Relaxed structures: Si/Si0.90625Ge0.09375 on Si(001)

Each layer is strained to the substrate's lattice, and an alloy is one quasirandom cell.

A superlattice of the two layers (Ge3Si93), relaxed in r2SCAN:
96
Lattice="7.682 0 0 0 7.682 0 0 0 32.688" pbc="T T T"
Si 3.842 0.001 0.671
Si 3.842 3.841 0.672
Si 7.681 3.843 0.676
Si 7.681 7.681 0.675
Si 1.921 0 2.031
Si 5.761 0 2.032
Si 1.921 3.842 2.032
Si 5.761 3.842 2.033
Si 1.921 1.921 3.391
Si 5.761 1.921 3.391
Si 1.921 5.762 3.392
Si 5.761 5.762 3.392
Si 0 1.921 4.751
Si 3.841 1.921 4.751
Si 0 5.762 4.751
Si 3.841 5.762 4.752
Si 0 0 6.11
Si 3.841 0 6.111
Si 0 3.841 6.11
Si 3.841 3.841 6.111
Si 1.92 0 7.47
Si 5.762 0 7.47
Si 1.92 3.841 7.47
Si 5.762 3.841 7.47
Si 1.921 1.921 8.829
Si 5.762 1.921 8.829
Si 1.92 5.762 8.829
Si 5.762 5.762 8.829
Si 0 1.921 10.189
Si 3.841 1.921 10.189
Si 0 5.762 10.189
Si 3.841 5.762 10.189
Si 0 0 11.549
Si 3.841 0 11.549
Si 0 3.841 11.548
Si 3.841 3.841 11.548
Si 1.921 0 12.909
Si 5.761 0 12.908
Si 1.921 3.841 12.908
Si 5.761 3.841 12.908
Si 1.921 1.921 14.268
Si 5.762 1.921 14.267
Si 1.922 5.761 14.27
Si 5.76 5.761 14.269
Si 3.842 1.921 15.626
Si 7.681 1.921 15.626
Si 3.842 5.761 15.627
Si 7.681 5.761 15.627
Si 3.844 0.001 16.983
Si 7.679 0 16.983
Si 3.842 3.84 16.986
Si 7.681 3.841 16.986
Si 1.921 0.001 18.333
Si 5.761 0 18.347
Si 1.921 3.839 18.343
Si 5.761 3.841 18.348
Si 1.921 1.915 19.7
Si 5.761 1.92 19.71
Si 1.921 5.767 19.692
Si 5.761 5.761 19.71
Si 0.004 1.915 21.062
Si 3.837 1.916 21.068
Si 0.01 5.765 21.06
Si 3.831 5.765 21.062
Si 0.005 0 22.428
Si 0.029 3.839 22.406
Si 3.811 3.844 22.414
Si 3.836 7.678 22.436
Si 1.917 0.003 23.803
Si 1.916 3.837 23.801
Ge 5.765 3.862 23.779
Si 5.766 7.662 23.781
Si 1.92 1.92 25.175
Ge 5.761 1.894 25.198
Si 1.897 5.762 25.153
Si 5.786 5.786 25.174
Si 0.006 5.766 26.545
Ge 3.836 5.766 26.546
Si 0.029 1.917 26.568
Si 3.811 1.917 26.569
Si 3.831 0.02 27.942
Si 0.004 3.845 27.912
Si 3.836 3.822 27.934
Si 0.01 7.679 27.921
Si 5.766 0.004 29.279
Si 1.916 3.843 29.287
Si 5.766 3.837 29.278
Si 1.916 7.681 29.297
Si 1.915 1.923 30.649
Si 5.767 1.921 30.644
Si 5.762 5.761 30.636
Si 1.92 5.76 30.65
Si 3.842 1.921 32
Si 7.681 1.921 32.01
Si 3.844 5.761 32.001
Si 7.679 5.761 32.003
